Relaxed structures: P63mc ZnS(10-10) [4H polytype] on Fm-3m PbSe(111)

2 cells of ZnS(10-10) on 6 of PbSe(111), with [1-210] along [11-2]; the film is strained by +4.9% and −0.9% in the plane and −1.1% along its normal. The learned potential PET-MAD placed the film on the substrate, for up to three pairs of terminations. DFT then relaxed up to 6 Å on each side of the interface, with the rest of the substrate held and the rest of the film rigid, and the same atoms of each slab alone.

The strained slab of P63mc ZnS(10-10) [4H polytype] alone (48 S and 48 Zn atoms), relaxed in r2SCAN+rVV10:
96
Lattice="-6.5178 -3.763 0 6.5178 -11.2891 0 0 0 32" pbc="T T F"
S 0.119 -10.97 6.689
S 3.378 -9.088 6.689
Zn -0.905 -9.18 7.35
Zn 2.354 -7.299 7.349
S 0.087 -14.666 7.741
S 3.346 -12.785 7.741
Zn -1.071 -12.67 7.723
Zn 2.187 -10.788 7.723
S -3.148 -9.06 7.878
S 0.111 -7.178 7.878
Zn -4.255 -7.141 8.431
Zn -0.996 -5.259 8.43
S -3.186 -5.228 8.938
S 0.072 -3.346 8.938
Zn -4.552 -2.867 8.862
Zn -1.293 -0.986 8.862
S -1.538 -11.857 10.02
S 1.721 -9.975 10.02
Zn -2.697 -9.845 10.141
Zn 0.562 -7.963 10.141
S 1.7 -13.691 11.145
S 4.959 -11.809 11.145
Zn 0.506 -11.633 11.122
Zn 3.765 -9.751 11.122
S -1.562 -8.048 11.123
S 1.697 -6.167 11.123
Zn -2.761 -5.979 11.152
Zn 0.498 -4.097 11.152
S -4.828 -6.162 12.206
S -1.569 -4.28 12.206
Zn -6.017 -4.085 12.206
Zn -2.758 -2.204 12.206
S 0.066 -10.866 13.296
S 3.325 -8.984 13.296
Zn -1.126 -8.794 13.297
Zn 2.133 -6.912 13.297
S 0.067 -14.623 14.375
S 3.326 -12.741 14.375
Zn -1.129 -12.562 14.376
Zn 2.13 -10.681 14.376
S -3.191 -8.98 14.377
S 0.068 -7.098 14.377
Zn -4.392 -6.921 14.375
Zn -1.133 -5.039 14.375
S -3.199 -5.221 15.455
S 0.06 -3.34 15.455
Zn -4.387 -3.144 15.456
Zn -1.128 -1.263 15.456
S -1.563 -11.807 16.546
S 1.696 -9.925 16.546
Zn -2.756 -9.735 16.546
Zn 0.503 -7.853 16.546
S 1.696 -13.682 17.625
S 4.955 -11.8 17.625
Zn 0.5 -11.621 17.626
Zn 3.759 -9.74 17.626
S -1.562 -8.039 17.627
S 1.697 -6.158 17.627
Zn -2.762 -5.98 17.625
Zn 0.496 -4.098 17.625
S -4.828 -6.162 18.705
S -1.569 -4.28 18.705
Zn -6.017 -4.085 18.706
Zn -2.758 -2.204 18.706
S 0.066 -10.866 19.795
S 3.325 -8.984 19.795
Zn -1.126 -8.794 19.796
Zn 2.133 -6.912 19.796
Zn -1.126 -12.562 20.848
Zn 2.133 -10.681 20.848
S 0.07 -14.633 20.884
S 3.329 -12.752 20.884
S -3.189 -8.987 20.858
S 0.07 -7.106 20.858
Zn -4.384 -6.928 20.872
Zn -1.125 -5.047 20.872
Zn -4.324 -3.26 21.86
Zn -1.065 -1.378 21.86
S -3.167 -5.274 21.981
S 0.092 -3.392 21.981
S -1.554 -11.813 23.065
S 1.705 -9.931 23.065
Zn -2.922 -9.452 23.137
Zn 0.337 -7.571 23.137
Zn 0.637 -11.844 23.572
Zn 3.896 -9.962 23.572
S 1.742 -13.763 24.127
S 5.001 -11.881 24.127
S -1.542 -8.082 24.261
S 1.717 -6.2 24.261
Zn -2.701 -6.085 24.276
Zn 0.558 -4.204 24.276
Zn -5.791 -4.476 24.653
Zn -2.532 -2.594 24.653
S -4.769 -6.266 25.311
S -1.51 -4.385 25.311
